Relaxed structures: F-43m AlAs(110) on F-43m Li2AgSb(110)

4 cells of AlAs(110) on 3 of Li2AgSb(110), with [1-10] along [1-1-2]; the film is strained by +0.6% and +0.6% in the plane and −0.3% along its normal. The learned potential PET-MAD placed the film on the substrate, for up to three pairs of terminations. DFT then relaxed up to 6 Å on each side of the interface, with the rest of the substrate held and the rest of the film rigid, and the same atoms of each slab alone.

The strained slab of F-43m AlAs(110) alone (36 Al and 36 As atoms), relaxed in r2SCAN+rVV10:
72
Lattice="4.6549 6.583 0 -9.3098 6.583 0 0 0 30.24" pbc="T T F"
As 0.43 1.171 6.935
As -4.227 4.463 6.934
As 2.757 4.463 6.935
As -1.897 7.754 6.935
Al -2.123 5.444 7.615
Al -6.776 8.735 7.616
Al 0.206 8.736 7.615
Al -4.448 12.027 7.616
Al -0.593 1.897 9.043
Al -5.249 5.189 9.043
Al 1.733 5.188 9.043
Al -2.921 8.48 9.044
As -0.59 4.363 9.149
As -5.244 7.655 9.15
As 1.738 7.654 9.149
As -2.917 10.946 9.15
As 0.547 1.091 11.109
As -4.108 4.382 11.109
As 2.874 4.382 11.108
Al -1.777 5.203 11.145
As -1.78 7.674 11.11
Al -6.433 8.494 11.146
Al 0.55 8.494 11.145
Al -4.106 11.786 11.146
Al -0.605 1.902 13.121
As -0.598 4.367 13.121
Al -5.26 5.194 13.121
Al 1.723 5.194 13.121
As -5.253 7.659 13.121
As 1.73 7.659 13.121
Al -2.932 8.485 13.121
As -2.925 10.95 13.121
As 0.566 1.076 15.119
As -4.089 4.367 15.119
As 2.893 4.367 15.119
Al -1.769 5.194 15.119
As -1.762 7.659 15.119
Al -6.423 8.485 15.119
Al 0.559 8.485 15.119
Al -4.096 11.777 15.119
Al -0.605 1.902 17.116
As -0.598 4.367 17.116
Al -5.26 5.194 17.116
Al 1.723 5.194 17.116
As -5.253 7.659 17.116
As 1.73 7.659 17.116
Al -2.932 8.485 17.116
As -2.925 10.95 17.116
As 0.544 1.093 19.131
As -4.11 4.385 19.131
As 2.872 4.384 19.131
Al -1.78 5.204 19.092
As -1.783 7.676 19.131
Al -6.434 8.496 19.092
Al 0.548 8.496 19.092
Al -4.107 11.787 19.092
As -0.588 4.361 21.089
As -5.243 7.653 21.089
As 1.74 7.653 21.089
As -2.915 10.944 21.089
Al -0.592 1.896 21.198
Al -5.247 5.188 21.198
Al 1.735 5.188 21.198
Al -2.92 8.479 21.198
Al -2.118 5.442 22.625
Al -6.773 8.734 22.625
Al 0.209 8.734 22.625
Al -4.446 12.025 22.625
As 0.435 1.168 23.306
As -4.22 4.46 23.306
As 2.762 4.46 23.306
As -1.892 7.751 23.306
